Relaxed crystal structures

K3Sc10S15 (C2/m), relaxed in r2SCAN:
{"group": "C2/m", "cell": {"a": 6.43, "b": 18.633, "c": 10.56, "beta": 89.88}, "sites": [["K", "2a", 0, 0, 0], ["K", "4g", 0, 0.1994, 0], ["S", "4i", 0.3334, 0, 0.2221], ["S", "8j", 0.3341, 0.2001, 0.2208], ["S", "8j", 0.3338, 0.3998, 0.2212], ["Sc", "4i", 0.6646, 0, 0.3464], ["Sc", "8j", 0.6673, 0.2001, 0.3491], ["Sc", "8j", 0.6681, 0.4003, 0.3479], ["S", "2c", 0, 0, 0.5], ["S", "4h", 0, 0.1998, 0.5], ["S", "4h", 0, 0.4001, 0.5]]}

KSc4S6 (P2/m), no spin, relaxed in r2SCAN:
{"group": "P2/m", "cell": {"a": 6.406, "b": 3.732, "c": 10.626, "beta": 89.7}, "sites": [["K", "1a", 0, 0, 0], ["S", "2m", 0.3346, 0, 0.2234], ["S", "2n", 0.8351, 0.5, 0.2224], ["Sc", "2m", 0.6659, 0, 0.3476], ["Sc", "2n", 0.1697, 0.5, 0.3473], ["S", "1c", 0, 0, 0.5], ["S", "1h", 0.5, 0.5, 0.5]]}

K4Sc14S21 (C2/m), relaxed in r2SCAN:
{"group": "C2/m", "cell": {"a": 6.424, "b": 26.095, "c": 10.579, "beta": 89.82}, "sites": [["K", "4g", 0, 0.2862, 0], ["K", "4g", 0, 0.4288, 0], ["S", "4i", 0.3341, 0, 0.2222], ["S", "8j", 0.3342, 0.1431, 0.2214], ["S", "8j", 0.3345, 0.2856, 0.2208], ["S", "8j", 0.3337, 0.4284, 0.2228], ["Sc", "4i", 0.6688, 0, 0.3468], ["Sc", "8j", 0.6679, 0.143, 0.3482], ["Sc", "8j", 0.6667, 0.2856, 0.3495], ["Sc", "8j", 0.6649, 0.4282, 0.3467], ["S", "2c", 0, 0, 0.5], ["S", "4h", 0, 0.1428, 0.5], ["S", "4h", 0, 0.2859, 0.5], ["S", "4h", 0, 0.4286, 0.5]]}

K4Sc14S21 (C2/m), relaxed in PBEsol:
{"group": "C2/m", "cell": {"a": 6.334, "b": 25.745, "c": 10.486, "beta": 89.8}, "sites": [["K", "4g", 0, 0.2862, 0], ["K", "4g", 0, 0.4288, 0], ["S", "4i", 0.3336, 0, 0.2212], ["S", "8j", 0.3337, 0.1431, 0.2205], ["S", "8j", 0.3346, 0.2857, 0.2199], ["S", "8j", 0.3342, 0.4284, 0.2217], ["Sc", "4i", 0.6686, 0, 0.3479], ["Sc", "8j", 0.6677, 0.1429, 0.3493], ["Sc", "8j", 0.6667, 0.2856, 0.3506], ["Sc", "8j", 0.665, 0.4283, 0.3483], ["S", "2c", 0, 0, 0.5], ["S", "4h", 0, 0.1428, 0.5], ["S", "4h", 0, 0.2859, 0.5], ["S", "4h", 0, 0.4287, 0.5]]}

K4Sc14S21 (Cm), relaxed in r2SCAN:
{"group": "Cm", "cell": {"a": 6.429, "b": 25.989, "c": 10.913, "beta": 101.59}, "sites": [["K", "4b", 0.8333, 0.0748, 0], ["K", "4b", 0.1921, 0.2068, -0.0079], ["S", "2a", 0.0806, 0, 0.2186], ["S", "4b", 0.0836, 0.1436, 0.2205], ["S", "4b", 0.0843, 0.2849, 0.2197], ["S", "4b", 0.0827, 0.4282, 0.2207], ["S", "2a", 0.9326, 0, 0.7717], ["S", "4b", 0.9364, 0.1422, 0.771], ["S", "4b", 0.9413, 0.2854, 0.7741], ["S", "4b", 0.9378, 0.4284, 0.7706], ["Sc", "2a", 0.7899, 0, 0.3434], ["Sc", "4b", 0.7913, 0.1434, 0.3446], ["Sc", "4b", 0.7958, 0.2854, 0.3495], ["Sc", "4b", 0.7927, 0.4284, 0.3433], ["Sc", "2a", 0.2282, 0, 0.6513], ["Sc", "4b", 0.2302, 0.1429, 0.6476], ["Sc", "4b", 0.2287, 0.2857, 0.6461], ["Sc", "4b", 0.2247, 0.4288, 0.6433], ["S", "2a", 0.5069, 0, 0.4944], ["S", "4b", 0.5103, 0.1429, 0.4958], ["S", "4b", 0.5115, 0.2861, 0.4973], ["S", "4b", 0.511, 0.4287, 0.4956]]}

K4Sc14S21 (C2/m), relaxed in r2SCAN:
{"group": "C2/m", "cell": {"a": 6.439, "b": 11.15, "c": 24.109, "beta": 95.13}, "sites": [["Sc", "4g", 0, 0.333, 0], ["S", "4i", 0.3592, 0, 0.0624], ["S", "8j", 0.3518, 0.3308, 0.0625], ["Sc", "4i", 0.7103, 0, 0.1273], ["Sc", "8j", 0.7085, 0.334, 0.1273], ["S", "4i", 0.0621, 0, 0.1842], ["S", "8j", 0.0613, 0.3334, 0.1837], ["K", "8j", 0.4263, 0.333, 0.2803], ["S", "4i", 0.7919, 0, 0.3773], ["S", "8j", 0.7922, 0.3335, 0.3773], ["Sc", "4i", 0.1443, 0, 0.4336], ["Sc", "8j", 0.1439, 0.3335, 0.4336], ["S", "2d", 0, 0.5, 0.5], ["S", "4h", 0, 0.1666, 0.5]]}
